Relaxed surfaces of ZrTi2C2 (R-3m)

Miller indices refer to the conventional cell with roughly a = 3.2 Å, c = 23.0 Å. A slab's termination, or an adsorbate's site, needn't be the most stable one. Unless it was free, the lattice is the bulk crystal's, which may come from another functional.

A (0001) slab with OH added as an adsorbate (6 C, 1 H, 1 O, 6 Ti and 3 Zr atoms), relaxed in RPBE with the first 9 atoms held:
17
Lattice="0 5.5572 0 -4.8127 2.7786 0 0 0 20.0119" pbc="T T F"
Ti 0 0 6.308
Ti -1.604 2.779 6.308
Ti -3.208 5.557 6.308
C -1.604 0.926 7.242
C -3.208 3.705 7.242
C 0 3.705 7.242
Zr -3.208 1.852 8.756
Zr 0 1.852 8.756
Zr -1.604 4.631 8.756
C -4.811 2.778 10.237
C -1.606 2.778 10.237
C -3.208 5.559 10.238
Ti -1.671 0.964 11.23
Ti -3.208 3.628 11.23
Ti -4.747 6.522 11.23
O -3.208 7.407 12.55
H -3.205 1.855 13.517

A (0001) slab with OH added as an adsorbate (6 C, 1 H, 1 O, 6 Ti and 3 Zr atoms), relaxed in RPBE with the first 9 atoms held:
17
Lattice="0 5.5572 0 -4.8127 2.7786 0 0 0 20.0119" pbc="T T F"
Ti 0 0 6.308
Ti -1.604 2.779 6.308
Ti -3.208 5.557 6.308
C -1.604 0.926 7.242
C -3.208 3.705 7.242
C 0 3.705 7.242
Zr -3.208 1.852 8.756
Zr 0 1.852 8.756
Zr -1.604 4.631 8.756
C 0 0 10.089
C -1.604 2.779 10.334
C -3.208 5.557 10.334
Ti -1.52 0.878 11.213
Ti -3.293 3.656 11.213
Ti 0 3.802 11.213
O 0 5.556 12.61
H 0 5.556 13.581

A (0001) slab with OH added as an adsorbate (16 C, 1 H, 1 O, 16 Ti and 8 Zr atoms), relaxed in RPBE with the first 20 atoms held:
42
Lattice="6.4169 0 0 -3.2085 5.5572 0 0 0 27.7219" pbc="T T F"
Ti 0 0 6.296
Ti 3.208 0 6.296
Ti -1.604 2.779 6.296
Ti 1.604 2.779 6.296
C 1.604 0.926 7.242
C 4.813 0.926 7.242
C 0 3.705 7.242
C 3.208 3.705 7.242
Zr 0 1.852 8.766
Zr 3.208 1.852 8.766
Zr -1.604 4.631 8.766
Zr 1.604 4.631 8.766
C 0 0 10.23
C 3.208 0 10.23
C -1.604 2.779 10.23
C 1.604 2.779 10.23
Ti 1.604 0.926 11.255
Ti 4.813 0.926 11.255
Ti 0 3.705 11.255
Ti 3.208 3.705 11.255
Ti 0 1.853 13.956
Ti 3.209 1.851 13.958
Ti -1.603 4.632 13.958
Ti 1.604 4.632 13.958
C 0 0.002 14.982
C 3.209 0 14.997
C -1.602 2.778 14.982
C 1.603 2.778 14.982
Zr 3.209 3.705 16.446
Zr 1.593 0.933 16.457
Zr 4.825 0.933 16.457
Zr 0 3.692 16.457
C 3.209 1.847 17.933
C -1.599 4.634 17.933
C 1.6 4.634 17.933
C 0 1.853 18.016
Ti 3.209 0 18.897
Ti 1.656 2.808 18.953
Ti 4.762 2.808 18.953
Ti 3.209 5.498 18.953
O 3.209 3.705 20.259
H 3.209 3.705 21.226

A (0001) slab with OH added as an adsorbate (16 C, 1 H, 1 O, 16 Ti and 8 Zr atoms), relaxed in RPBE with the first 20 atoms held:
42
Lattice="6.4169 0 0 -3.2085 5.5572 0 0 0 27.7219" pbc="T T F"
Ti 0 0 6.296
Ti 3.208 0 6.296
Ti -1.604 2.779 6.296
Ti 1.604 2.779 6.296
C 1.604 0.926 7.242
C 4.813 0.926 7.242
C 0 3.705 7.242
C 3.208 3.705 7.242
Zr 0 1.852 8.766
Zr 3.208 1.852 8.766
Zr -1.604 4.631 8.766
Zr 1.604 4.631 8.766
C 0 0 10.23
C 3.208 0 10.23
C -1.604 2.779 10.23
C 1.604 2.779 10.23
Ti 1.604 0.926 11.255
Ti 4.813 0.926 11.255
Ti 0 3.705 11.255
Ti 3.208 3.705 11.255
Ti 0 1.851 13.959
Ti 3.208 1.861 13.966
Ti -1.613 4.624 13.966
Ti 1.613 4.624 13.966
C 1.605 2.777 14.994
C 4.812 2.777 14.994
C 0 5.556 14.969
C 3.208 5.555 14.994
Zr 1.607 0.923 16.447
Zr 4.81 0.923 16.447
Zr 0 3.707 16.447
Zr 3.208 3.703 16.501
C 0 1.851 17.806
C 3.208 1.85 18.021
C -1.603 4.63 18.02
C 1.603 4.63 18.02
Ti 0 0.085 18.949
Ti -1.529 2.734 18.949
Ti 1.529 2.734 18.949
Ti 0 5.555 18.909
O 0 1.847 20.326
H 0 1.845 21.297

A (0001) slab with OH added as an adsorbate (6 C, 1 H, 1 O, 6 Ti and 3 Zr atoms), relaxed in r2SCAN with the first 9 atoms held:
17
Lattice="0 5.5142 0 -4.7754 2.7571 0 0 0 19.9965" pbc="T T F"
Ti 0 0 6.313
Ti -1.592 2.757 6.313
Ti -3.184 5.514 6.313
C -1.592 0.919 7.236
C -3.184 3.676 7.236
C 0 3.676 7.236
Zr -3.184 1.838 8.748
Zr 0 1.838 8.748
Zr -1.592 4.595 8.748
C -1.592 2.76 10.229
C -3.181 5.512 10.229
C -0.003 5.512 10.229
Ti -3.116 3.716 11.218
Ti -0.069 3.715 11.218
Ti -1.591 6.354 11.219
O -1.592 4.595 12.491
H -1.592 4.595 13.449

A (0001) slab with OH added as an adsorbate (6 C, 1 H, 1 O, 6 Ti and 3 Zr atoms), relaxed in r2SCAN with the first 9 atoms held:
17
Lattice="0 5.5142 0 -4.7754 2.7571 0 0 0 19.9965" pbc="T T F"
Ti 0 0 6.313
Ti -1.592 2.757 6.313
Ti -3.184 5.514 6.313
C -1.592 0.919 7.236
C -3.184 3.676 7.236
C 0 3.676 7.236
Zr -3.184 1.838 8.748
Zr 0 1.838 8.748
Zr -1.592 4.595 8.748
C 0 0 10.072
C -1.592 2.757 10.331
C -3.183 5.514 10.331
Ti -1.505 0.869 11.196
Ti -3.272 3.625 11.196
Ti 0 3.776 11.195
O -0.002 5.509 12.549
H -0.002 5.508 13.51

A (0001) slab (4 C, 4 Ti and 2 Zr atoms), relaxed in r2SCAN:
10
Lattice="3.1836 0 0 -1.5918 2.7571 0 0 0 27.6516" pbc="T T F"
Ti 0 0 7.546
C 1.592 0.919 8.486
Zr 0 1.838 10.008
C 0 0 11.466
Ti 1.592 0.919 12.488
Ti 0 1.838 15.164
C 0 0 16.186
Zr 1.592 0.919 17.643
C 0 1.838 19.165
Ti 0 0 20.105

A (0001) slab with H added as an adsorbate (16 C, 1 H, 16 Ti and 8 Zr atoms), relaxed in r2SCAN with the first 20 atoms held:
41
Lattice="6.3672 0 0 -3.1836 5.5142 0 0 0 27.6516" pbc="T T F"
Ti 0 0 6.296
Ti 3.184 0 6.296
Ti -1.592 2.757 6.296
Ti 1.592 2.757 6.296
C 1.592 0.919 7.236
C 4.775 0.919 7.236
C 0 3.676 7.236
C 3.184 3.676 7.236
Zr 0 1.838 8.758
Zr 3.184 1.838 8.758
Zr -1.592 4.595 8.758
Zr 1.592 4.595 8.758
C 0 0 10.216
C 3.184 0 10.216
C -1.592 2.757 10.216
C 1.592 2.757 10.216
Ti 1.592 0.919 11.238
Ti 4.775 0.919 11.238
Ti 0 3.676 11.238
Ti 3.184 3.676 11.238
Ti 0.004 1.84 13.909
Ti 3.18 1.84 13.909
Ti -1.592 4.595 13.909
Ti 1.592 4.591 13.909
C 0 0 14.927
C 3.183 0 14.927
C -1.592 2.757 14.927
C 1.592 2.757 14.945
Zr 1.592 0.909 16.398
Zr 4.775 0.919 16.378
Zr -0.008 3.681 16.398
Zr 3.192 3.681 16.398
C 0.01 1.844 17.883
C 3.174 1.844 17.883
C -1.592 4.595 17.947
C 1.592 4.584 17.883
Ti 1.592 2.757 18.847
Ti 3.229 0.026 18.864
Ti 6.322 0.026 18.864
Ti 4.775 2.705 18.864
H 4.775 0.919 19.861

A (0001) slab with H added as an adsorbate (16 C, 1 H, 16 Ti and 8 Zr atoms), relaxed in r2SCAN with the first 20 atoms held:
41
Lattice="6.3672 0 0 -3.1836 5.5142 0 0 0 27.6516" pbc="T T F"
Ti 0 0 6.296
Ti 3.184 0 6.296
Ti -1.592 2.757 6.296
Ti 1.592 2.757 6.296
C 1.592 0.919 7.236
C 4.775 0.919 7.236
C 0 3.676 7.236
C 3.184 3.676 7.236
Zr 0 1.838 8.758
Zr 3.184 1.838 8.758
Zr -1.592 4.595 8.758
Zr 1.592 4.595 8.758
C 0 0 10.216
C 3.184 0 10.216
C -1.592 2.757 10.216
C 1.592 2.757 10.216
Ti 1.592 0.919 11.238
Ti 4.775 0.919 11.238
Ti 0 3.676 11.238
Ti 3.184 3.676 11.238
Ti 0 1.838 13.904
Ti 3.184 1.846 13.905
Ti -1.599 4.591 13.905
Ti 1.599 4.591 13.905
C 3.184 0 14.908
C 1.593 2.758 14.936
C 4.774 2.758 14.936
C 3.184 5.512 14.936
Zr 1.599 0.915 16.38
Zr 4.768 0.915 16.38
Zr 0 3.684 16.38
Zr 3.184 3.676 16.417
C 0 1.838 17.729
C 3.184 1.848 17.954
C -1.601 4.59 17.954
C 1.601 4.59 17.954
Ti 3.184 0 18.857
Ti 0 0.106 18.861
Ti -1.5 2.704 18.861
Ti 1.5 2.704 18.861
H 0 1.838 20.055

A (0001) slab with OH added as an adsorbate (16 C, 1 H, 1 O, 16 Ti and 8 Zr atoms), relaxed in r2SCAN with the first 20 atoms held:
42
Lattice="6.3672 0 0 -3.1836 5.5142 0 0 0 27.6516" pbc="T T F"
Ti 0 0 6.296
Ti 3.184 0 6.296
Ti -1.592 2.757 6.296
Ti 1.592 2.757 6.296
C 1.592 0.919 7.236
C 4.775 0.919 7.236
C 0 3.676 7.236
C 3.184 3.676 7.236
Zr 0 1.838 8.758
Zr 3.184 1.838 8.758
Zr -1.592 4.595 8.758
Zr 1.592 4.595 8.758
C 0 0 10.216
C 3.184 0 10.216
C -1.592 2.757 10.216
C 1.592 2.757 10.216
Ti 1.592 0.919 11.238
Ti 4.775 0.919 11.238
Ti 0 3.676 11.238
Ti 3.184 3.676 11.238
Ti 0.011 1.838 13.903
Ti 3.195 1.836 13.905
Ti -1.579 4.596 13.905
Ti 1.601 4.596 13.905
C 0.011 0.002 14.924
C 3.195 0 14.942
C -1.579 2.756 14.924
C 1.601 2.756 14.924
Zr 1.591 0.926 16.396
Zr 4.799 0.926 16.396
Zr 0.011 3.662 16.396
Zr 3.195 3.676 16.382
C 3.195 1.833 17.867
C -1.576 4.598 17.867
C 1.598 4.598 17.868
C 0.011 1.838 17.952
Ti 3.195 0 18.83
Ti 1.655 2.788 18.885
Ti 4.734 2.788 18.885
Ti 3.195 5.454 18.885
O 3.195 3.677 20.147
H 3.196 3.677 21.105

A (0001) slab with OH added as an adsorbate (16 C, 1 H, 1 O, 16 Ti and 8 Zr atoms), relaxed in r2SCAN with the first 20 atoms held:
42
Lattice="6.3672 0 0 -3.1836 5.5142 0 0 0 27.6516" pbc="T T F"
Ti 0 0 6.296
Ti 3.184 0 6.296
Ti -1.592 2.757 6.296
Ti 1.592 2.757 6.296
C 1.592 0.919 7.236
C 4.775 0.919 7.236
C 0 3.676 7.236
C 3.184 3.676 7.236
Zr 0 1.838 8.758
Zr 3.184 1.838 8.758
Zr -1.592 4.595 8.758
Zr 1.592 4.595 8.758
C 0 0 10.216
C 3.184 0 10.216
C -1.592 2.757 10.216
C 1.592 2.757 10.216
Ti 1.592 0.919 11.238
Ti 4.775 0.919 11.238
Ti 0 3.676 11.238
Ti 3.184 3.676 11.238
Ti 0 1.838 13.906
Ti 3.184 1.849 13.913
Ti -1.602 4.59 13.913
Ti 1.602 4.59 13.913
C 0 0 14.937
C 3.184 0 14.912
C -1.592 2.757 14.937
C 1.592 2.757 14.937
Zr 1.595 0.917 16.383
Zr 4.772 0.917 16.383
Zr 0 3.68 16.383
Zr 3.184 3.676 16.442
C 0 1.838 17.732
C 3.184 1.837 17.955
C -1.591 4.595 17.955
C 1.591 4.595 17.955
Ti 3.184 0 18.835
Ti 0 0.09 18.877
Ti -1.514 2.712 18.877
Ti 1.514 2.712 18.877
O 0 1.838 20.211
H 0 1.838 21.174

A (0001) slab with N added as an adsorbate (16 C, 1 N, 16 Ti and 8 Zr atoms), relaxed in r2SCAN with the first 20 atoms held:
41
Lattice="6.3672 0 0 -3.1836 5.5142 0 0 0 27.6516" pbc="T T F"
Ti 0 0 6.296
Ti 3.184 0 6.296
Ti -1.592 2.757 6.296
Ti 1.592 2.757 6.296
C 1.592 0.919 7.236
C 4.775 0.919 7.236
C 0 3.676 7.236
C 3.184 3.676 7.236
Zr 0 1.838 8.758
Zr 3.184 1.838 8.758
Zr -1.592 4.595 8.758
Zr 1.592 4.595 8.758
C 0 0 10.216
C 3.184 0 10.216
C -1.592 2.757 10.216
C 1.592 2.757 10.216
Ti 1.592 0.919 11.238
Ti 4.775 0.919 11.238
Ti 0 3.676 11.238
Ti 3.184 3.676 11.238
Ti -0.009 1.844 13.89
Ti 3.193 1.844 13.89
Ti -1.592 4.584 13.89
Ti 1.592 4.595 13.89
C -1.592 2.757 14.941
C 1.592 2.763 14.92
C 0.005 5.511 14.92
C 3.179 5.511 14.92
Zr 1.592 0.919 16.32
Zr 4.775 0.9 16.393
Zr 0.017 3.686 16.393
Zr 3.167 3.686 16.393
C -0.012 1.845 17.826
C 3.196 1.845 17.826
C -1.592 4.581 17.826
C 1.592 4.595 17.998
Ti -1.592 2.757 18.793
Ti 0.137 0.079 18.92
Ti 3.046 0.079 18.92
Ti 1.592 2.598 18.92
N 1.592 0.919 19.917

A (0001) slab with N added as an adsorbate (16 C, 1 N, 16 Ti and 8 Zr atoms), relaxed in r2SCAN with the first 20 atoms held:
41
Lattice="6.3672 0 0 -3.1836 5.5142 0 0 0 27.6516" pbc="T T F"
Ti 0 0 6.296
Ti 3.184 0 6.296
Ti -1.592 2.757 6.296
Ti 1.592 2.757 6.296
C 1.592 0.919 7.236
C 4.775 0.919 7.236
C 0 3.676 7.236
C 3.184 3.676 7.236
Zr 0 1.838 8.758
Zr 3.184 1.838 8.758
Zr -1.592 4.595 8.758
Zr 1.592 4.595 8.758
C 0 0 10.216
C 3.184 0 10.216
C -1.592 2.757 10.216
C 1.592 2.757 10.216
Ti 1.592 0.919 11.238
Ti 4.775 0.919 11.238
Ti 0 3.676 11.238
Ti 3.184 3.676 11.238
Ti 0 1.838 13.888
Ti 3.184 1.856 13.906
Ti -1.608 4.586 13.906
Ti 1.608 4.586 13.906
C 3.184 0 14.891
C 1.594 2.758 14.938
C 4.773 2.758 14.938
C 3.184 5.511 14.938
Zr 1.599 0.915 16.37
Zr 4.768 0.915 16.37
Zr 0 3.684 16.37
Zr 3.184 3.676 16.477
C 0 1.838 17.616
C 3.184 1.818 17.974
C -1.575 4.605 17.974
C 1.575 4.605 17.974
Ti 3.184 0 18.848
Ti 0 0.177 18.902
Ti -1.439 2.669 18.902
Ti 1.439 2.669 18.902
N 0 1.838 19.988

A (0001) slab with Zr beyond the crystal's formula (4 C, 4 Ti and 3 Zr atoms), relaxed in r2SCAN:
11
Lattice="3.1836 0 0 -1.5918 2.7571 0 0 0 30.3103" pbc="T T F"
Zr 0 0 7.603
C 1.592 0.919 8.939
Ti 0 1.838 10.017
Ti 0 0 12.654
C 1.592 0.919 13.686
Zr 0 1.838 15.155
C 0 0 16.624
Ti 1.592 0.919 17.656
Ti 0 1.838 20.293
C 0 0 21.372
Zr 1.592 0.919 22.707
